Relaxed structures: RbCl2

Biaxial strain was applied to RbCl2 in the (110) plane. Positive strain is tensile. The atoms and the rest of the lattice relaxed, so that the only stress is the imposed one.

RbCl2 (I4/mmm), relaxed in HSE06 (our DFT code):
{"group": "I4/mmm", "cell": {"a": 4.628, "c": 21.688}, "sites": [["Cl", "4e", 0, 0, 0.3192], ["Cl", "4e", 0, 0, 0.4528], ["Rb", "4e", 0, 0, 0.1665]]}

RbCl2 (I4/mmm), relaxed in r2SCAN+D3(BJ) (our DFT code):
{"group": "I4/mmm", "cell": {"a": 4.458, "c": 20.365}, "sites": [["Cl", "4e", 0, 0, 0.3126], ["Cl", "4e", 0, 0, 0.4468], ["Rb", "4e", 0, 0, 0.1511]]}

RbCl2 (I4/mmm), relaxed in HISS (our DFT code):
{"group": "I4/mmm", "cell": {"a": 4.601, "c": 21.971}, "sites": [["Cl", "4e", 0, 0, 0.3194], ["Cl", "4e", 0, 0, 0.4543], ["Rb", "4e", 0, 0, 0.1701]]}

RbCl2 (I4/mmm), relaxed in AM05 (SIESTA):
{"group": "I4/mmm", "cell": {"a": 4.553, "c": 20.589}, "sites": [["Cl", "4e", 0, 0, 0.315], ["Cl", "4e", 0, 0, 0.4468], ["Rb", "4e", 0, 0, 0.1522]]}

RbCl2 (I4/mmm), -1.5% biaxial strain in the (110) plane, relaxed in HSE06 (our DFT code):
{"group": "Fmmm", "cell": {"a": 6.447, "b": 6.555, "c": 21.353}, "sites": [["Cl", "8i", 0, 0, 0.3182], ["Cl", "8i", 0, 0, 0.4518], ["Rb", "8i", 0, 0, 0.1641]]}

RbCl2 (I4/mmm), -1.5% biaxial strain in the (110) plane, relaxed in PBEsol (our DFT code):
{"group": "Fmmm", "cell": {"a": 6.247, "b": 6.337, "c": 20.036}, "sites": [["Cl", "8i", 0, 0, 0.3128], ["Cl", "8i", 0, 0, 0.4458], ["Rb", "8i", 0, 0, 0.1511]]}

RbCl2 (I4/mmm), -1.5% biaxial strain in the (110) plane, relaxed in r2SCAN (our DFT code):
{"group": "Fmmm", "cell": {"a": 6.303, "b": 6.391, "c": 20.369}, "sites": [["Cl", "8i", 0, 0, 0.3128], ["Cl", "8i", 0, 0, 0.4468], ["Rb", "8i", 0, 0, 0.1519]]}

RbCl2 (I4/mmm), -1.5% biaxial strain in the (110) plane, relaxed in r2SCAN+D3(BJ) (our DFT code):
{"group": "Fmmm", "cell": {"a": 6.21, "b": 6.296, "c": 20.058}, "sites": [["Cl", "8i", 0, 0, 0.311], ["Cl", "8i", 0, 0, 0.4457], ["Rb", "8i", 0, 0, 0.1487]]}

RbCl2 (I4/mmm), -1.5% biaxial strain in the (110) plane, relaxed in HISS (our DFT code):
{"group": "Fmmm", "cell": {"a": 6.41, "b": 6.518, "c": 21.621}, "sites": [["Cl", "8i", 0, 0, 0.3186], ["Cl", "8i", 0, 0, 0.4534], ["Rb", "8i", 0, 0, 0.1678]]}

RbCl2 (I4/mmm), -1.5% biaxial strain in the (110) plane, relaxed in AM05 (SIESTA):
{"group": "Fmmm", "cell": {"a": 6.343, "b": 6.441, "c": 20.281}, "sites": [["Cl", "8i", 0, 0, 0.3132], ["Cl", "8i", 0, 0, 0.4457], ["Rb", "8i", 0, 0, 0.15]]}

RbCl2 (I4/mmm), +1.5% biaxial strain in the (110) plane, relaxed in HSE06 (our DFT code):
{"group": "Fmmm", "cell": {"a": 6.533, "b": 6.644, "c": 22.004}, "sites": [["Cl", "8i", 0, 0, 0.3199], ["Cl", "8i", 0, 0, 0.4536], ["Rb", "8i", 0, 0, 0.1686]]}

RbCl2 (I4/mmm), +1.5% biaxial strain in the (110) plane, relaxed in PBEsol (our DFT code):
{"group": "Fmmm", "cell": {"a": 6.348, "b": 6.437, "c": 20.646}, "sites": [["Cl", "8i", 0, 0, 0.0521], ["Cl", "8i", 0, 0, 0.1838], ["Rb", "8i", 0, 0, 0.3441]]}

RbCl2 (I4/mmm), +1.5% biaxial strain in the (110) plane, relaxed in r2SCAN (our DFT code):
{"group": "Fmmm", "cell": {"a": 6.41, "b": 6.495, "c": 20.989}, "sites": [["Cl", "8i", 0, 0, 0.3158], ["Cl", "8i", 0, 0, 0.449], ["Rb", "8i", 0, 0, 0.1572]]}

RbCl2 (I4/mmm), +1.5% biaxial strain in the (110) plane, relaxed in r2SCAN+D3(BJ) (our DFT code):
{"group": "Fmmm", "cell": {"a": 6.316, "b": 6.399, "c": 20.669}, "sites": [["Cl", "8i", 0, 0, 0.3141], ["Cl", "8i", 0, 0, 0.4478], ["Rb", "8i", 0, 0, 0.1537]]}

RbCl2 (I4/mmm), +1.5% biaxial strain in the (110) plane, relaxed in HISS (our DFT code):
{"group": "Fmmm", "cell": {"a": 6.494, "b": 6.605, "c": 22.28}, "sites": [["Cl", "8i", 0, 0, 0.3199], ["Cl", "8i", 0, 0, 0.455], ["Rb", "8i", 0, 0, 0.1719]]}

RbCl2 (I4/mmm), +1.5% biaxial strain in the (110) plane, relaxed in AM05 (SIESTA):
{"group": "Fmmm", "cell": {"a": 6.436, "b": 6.536, "c": 20.899}, "sites": [["Cl", "8i", 0, 0, 0.3167], ["Cl", "8i", 0, 0, 0.4478], ["Rb", "8i", 0, 0, 0.1545]]}

RbCl2 (I4/mmm), +3% biaxial strain in the (110) plane, relaxed in HSE06 (our DFT code):
{"group": "Fmmm", "cell": {"a": 6.521, "b": 6.742, "c": 22.329}, "sites": [["Cl", "8i", 0, 0, 0.3204], ["Cl", "8i", 0, 0, 0.4544], ["Rb", "8i", 0, 0, 0.1706]]}

RbCl2 (I4/mmm), +3% biaxial strain in the (110) plane, relaxed in PBEsol (our DFT code):
{"group": "Fmmm", "cell": {"a": 6.353, "b": 6.532, "c": 20.952}, "sites": [["Cl", "8i", 0, 0, 0.3177], ["Cl", "8i", 0, 0, 0.4489], ["Rb", "8i", 0, 0, 0.1583]]}

RbCl2 (I4/mmm), +3% biaxial strain in the (110) plane, relaxed in r2SCAN (our DFT code):
{"group": "Fmmm", "cell": {"a": 6.419, "b": 6.591, "c": 21.299}, "sites": [["Cl", "8i", 0, 0, 0.3171], ["Cl", "8i", 0, 0, 0.4501], ["Rb", "8i", 0, 0, 0.1598]]}

RbCl2 (I4/mmm), +3% biaxial strain in the (110) plane, relaxed in r2SCAN+D3(BJ) (our DFT code):
{"group": "Fmmm", "cell": {"a": 6.33, "b": 6.493, "c": 20.975}, "sites": [["Cl", "8i", 0, 0, 0.3156], ["Cl", "8i", 0, 0, 0.4489], ["Rb", "8i", 0, 0, 0.1562]]}

RbCl2 (I4/mmm), +3% biaxial strain in the (110) plane, relaxed in HISS (our DFT code):
{"group": "Fmmm", "cell": {"a": 6.482, "b": 6.703, "c": 22.609}, "sites": [["Cl", "8i", 0, 0, 0.0442], ["Cl", "8i", 0, 0, 0.1798], ["Rb", "8i", 0, 0, 0.3263]]}

RbCl2 (I4/mmm), +3% biaxial strain in the (110) plane, relaxed in AM05 (SIESTA):
{"group": "Fmmm", "cell": {"a": 6.434, "b": 6.632, "c": 21.208}, "sites": [["Cl", "8i", 0, 0, 0.3183], ["Cl", "8i", 0, 0, 0.4488], ["Rb", "8i", 0, 0, 0.1565]]}

RbCl2 (I4/mmm), +3% biaxial strain in the (110) plane, other dimensions held, relaxed in HSE06 (our DFT code):
{"group": "Fmmm", "cell": {"a": 6.545, "b": 6.742, "c": 22.329}, "sites": [["Cl", "8i", 0, 0, 0.3204], ["Cl", "8i", 0, 0, 0.4544], ["Rb", "8i", 0, 0, 0.1707]]}

RbCl2 (I4/mmm), +3% biaxial strain in the (110) plane, other dimensions held, relaxed in PBEsol (our DFT code):
{"group": "Fmmm", "cell": {"a": 6.342, "b": 6.532, "c": 20.952}, "sites": [["Cl", "8i", 0, 0, 0.0511], ["Cl", "8i", 0, 0, 0.1823], ["Rb", "8i", 0, 0, 0.3419]]}

RbCl2 (I4/mmm), +3% biaxial strain in the (110) plane, other dimensions held, relaxed in r2SCAN (our DFT code):
{"group": "Fmmm", "cell": {"a": 6.399, "b": 6.591, "c": 21.299}, "sites": [["Cl", "8i", 0, 0, 0.3171], ["Cl", "8i", 0, 0, 0.4501], ["Rb", "8i", 0, 0, 0.1596]]}

RbCl2 (I4/mmm), +3% biaxial strain in the (110) plane, other dimensions held, relaxed in r2SCAN+D3(BJ) (our DFT code):
{"group": "Fmmm", "cell": {"a": 6.304, "b": 6.493, "c": 20.975}, "sites": [["Cl", "8i", 0, 0, 0.0511], ["Cl", "8i", 0, 0, 0.1845], ["Rb", "8i", 0, 0, 0.3441]]}

RbCl2 (I4/mmm), +3% biaxial strain in the (110) plane, other dimensions held, relaxed in HISS (our DFT code):
{"group": "Fmmm", "cell": {"a": 6.508, "b": 6.703, "c": 22.609}, "sites": [["Cl", "8i", 0, 0, 0.3202], ["Cl", "8i", 0, 0, 0.4558], ["Rb", "8i", 0, 0, 0.1738]]}

RbCl2 (I4/mmm), +3% biaxial strain in the (110) plane, other dimensions held, relaxed in AM05 (SIESTA):
{"group": "Fmmm", "cell": {"a": 6.439, "b": 6.632, "c": 21.208}, "sites": [["Cl", "8i", 0, 0, 0.3183], ["Cl", "8i", 0, 0, 0.4488], ["Rb", "8i", 0, 0, 0.1566]]}
